Relaxed structures: R-3m RbHoO2(10-11) on P4mm BaTiO3(110)

2 cells of RbHoO2(10-11) on 2 of BaTiO3(110), with [01-1-1] along [1-11]; the film is strained by +4.0% and −3.3% in the plane and +0.0% along its normal. The learned potential PET-MAD placed the film on the substrate, for up to three pairs of terminations. DFT then relaxed up to 6 Å on each side of the interface, with the rest of the substrate held and the rest of the film rigid, and the same atoms of each slab alone.

The interface (14 Ba, 14 Ho, 70 O, 14 Rb and 14 Ti atoms), relaxed in r2SCAN+rVV10:
126
Lattice="4.0379 5.6231 0 -4.0379 5.6231 0 0 0 56" pbc="T T F"
O -2.065 7.019 7.141
O 1.973 7.019 7.141
Ba -0.002 5.618 8.162
Ba -0.002 11.241 8.162
O -0.074 2.929 8.324
O -0.074 8.552 8.324
Ti -1.979 8.215 8.405
Ti 2.059 8.215 8.405
O -2.082 4.353 9.648
O 1.956 4.353 9.648
O -2.053 7.079 9.811
O 1.985 7.079 9.811
Ti -1.935 5.542 11.117
Ti 2.103 5.542 11.117
O -0.091 5.612 11.115
O 3.947 5.612 11.115
Ba 0.016 2.79 11.161
Ba 0.016 8.413 11.161
O -2.063 4.217 12.543
O 1.974 4.217 12.543
O -2.064 7.029 12.543
O 1.974 7.029 12.543
Ti -1.951 2.812 13.949
O -0.085 2.812 13.949
Ba -4.025 5.623 13.949
Ba 0.013 5.623 13.949
Ti -1.951 8.435 13.949
O -0.085 8.435 13.949
O -2.063 4.217 15.355
O 1.974 4.217 15.355
O -2.064 7.029 15.355
O 1.974 7.029 15.355
Ba 0.013 2.812 16.761
Ti -1.951 5.623 16.761
O -0.085 5.623 16.761
Ti 2.087 5.623 16.761
O 3.953 5.623 16.761
Ba 0.013 8.435 16.761
O -2.063 4.217 18.166
O 1.974 4.217 18.166
O -2.064 7.029 18.166
O 1.974 7.029 18.166
Ti -1.951 2.812 19.572
O -0.085 2.812 19.572
Ba -4.025 5.623 19.572
Ba 0.013 5.623 19.572
Ti -1.951 8.435 19.572
O -0.085 8.435 19.572
O -2.063 4.225 21.006
O 1.977 4.226 20.957
O -2.066 7.054 20.991
O 1.972 7.055 20.971
Ba 0.008 8.44 22.335
Ba 0.017 2.818 22.391
Ti 2.08 5.536 22.369
O -0.085 5.647 22.378
O 3.946 5.635 22.416
Ti -1.926 5.686 22.422
O 1.927 4.274 23.712
O -2.059 7.024 23.803
O 1.968 6.98 23.848
O -2.048 4.303 23.92
Ti 2.005 8.338 25.037
O -0.049 8.585 24.967
O -0.158 2.823 25.223
Ba -3.988 5.656 25.164
Ba 0.029 5.596 25.324
Ti -1.823 8.487 25.342
O 2.162 4.358 26.458
O -1.766 7.282 26.743
O 1.587 7.667 26.708
Rb -0.129 2.549 27.736
O -0.075 5.275 28.05
Ho 0.028 7.407 28.379
Ho 1.948 4.824 28.625
O -0.187 9.488 29.326
O 2.003 6.799 29.459
Rb -1.523 4.084 29.991
Rb 0.627 0.974 30.183
O 1.232 4.056 30.63
O -0.753 6.915 30.642
Ho 1.21 6.248 31.519
Ho -0.799 9.001 31.463
O 3.259 5.561 32.307
O 1.235 8.382 32.32
Rb -0.089 2.812 32.968
Rb -2.108 5.624 32.968
O 0.567 5.722 33.637
O -1.452 8.534 33.637
Ho 2.607 5.069 34.442
Ho 0.588 7.881 34.442
O 2.627 7.224 35.248
O 0.608 10.035 35.248
Rb -0.75 4.51 35.917
Rb -2.769 7.321 35.917
O 1.926 4.608 36.586
O -0.093 7.42 36.586
Ho 1.947 6.767 37.391
Ho -0.072 9.579 37.391
O -0.052 0.486 38.197
O -2.071 3.298 38.197
Rb 0.609 3.396 38.866
Rb -1.41 6.207 38.866
O 1.265 6.306 39.534
O -0.754 9.117 39.534
Ho 3.305 5.653 40.34
Ho 1.286 8.464 40.34
O -0.713 2.184 41.146
O -2.732 4.995 41.146
Rb -0.051 5.093 41.815
Rb -2.071 7.905 41.815
O 2.66 5.159 42.489
O 0.641 7.971 42.481
Ho 2.661 7.321 43.289
Ho 0.645 10.114 43.29
O 0.692 1.042 44.09
O -1.308 3.881 44.117
Rb -0.634 6.867 45.043
Rb 1.378 4.066 45.101
O 2.048 6.871 45.422
O 0.047 9.621 45.442
Ho 0.068 0.599 46.128
Ho -1.867 3.472 46.198
O -0.008 2.588 47.071
O -2.1 5.494 47.077
Rb -2.091 7.579 48.775

The strained slab of R-3m RbHoO2(10-11) alone (14 Ho, 28 O and 14 Rb atoms), relaxed in r2SCAN+rVV10:
56
Lattice="4.0379 5.6231 0 -4.0379 5.6231 0 0 0 35.84" pbc="T T F"
Rb -0.278 3.004 6.934
O -0.021 5.245 8.337
O -2.137 8.157 8.357
Ho -0.263 7.273 9.181
Ho 1.857 4.532 9.252
O 1.869 6.757 9.901
O -0.13 9.491 9.933
Rb 0.544 1.043 10.314
Rb -1.49 3.88 10.357
O -0.802 6.868 11.231
O 1.235 4.09 11.26
Ho 1.269 6.258 12.055
Ho -0.748 9.05 12.056
O 3.281 5.581 12.837
O 1.262 8.392 12.847
Rb -0.059 2.835 13.501
Rb -2.078 5.646 13.501
O 0.598 5.745 14.169
O -1.421 8.556 14.169
Ho 2.638 5.092 14.975
Ho 0.619 7.903 14.975
O 2.658 7.246 15.781
O 0.639 10.057 15.781
Rb -0.719 4.532 16.45
Rb -2.738 7.344 16.45
O 1.956 4.63 17.118
O -0.063 7.442 17.118
Ho 1.977 6.789 17.923
Ho -0.042 9.601 17.923
O -0.022 0.509 18.729
O -2.041 3.32 18.729
Rb 0.639 3.418 19.398
Rb -1.38 6.229 19.398
O 1.296 6.328 20.067
O -0.723 9.14 20.067
Ho 3.336 5.675 20.872
Ho 1.317 8.487 20.872
O -0.682 2.206 21.678
O -2.701 5.018 21.678
Rb -0.021 5.115 22.347
Rb -2.04 7.927 22.347
O 2.691 5.181 23.021
O 0.671 7.994 23.013
Ho 2.691 7.343 23.821
Ho 0.676 10.136 23.822
O 0.723 1.065 24.622
O -1.278 3.903 24.649
Rb 1.408 4.089 25.633
Rb -0.604 6.89 25.576
O 2.078 6.893 25.954
O 0.078 9.643 25.975
Ho 0.099 0.621 26.66
Ho -1.837 3.494 26.73
O 0.023 2.61 27.604
O -2.07 5.516 27.609
Rb -2.061 7.602 29.307
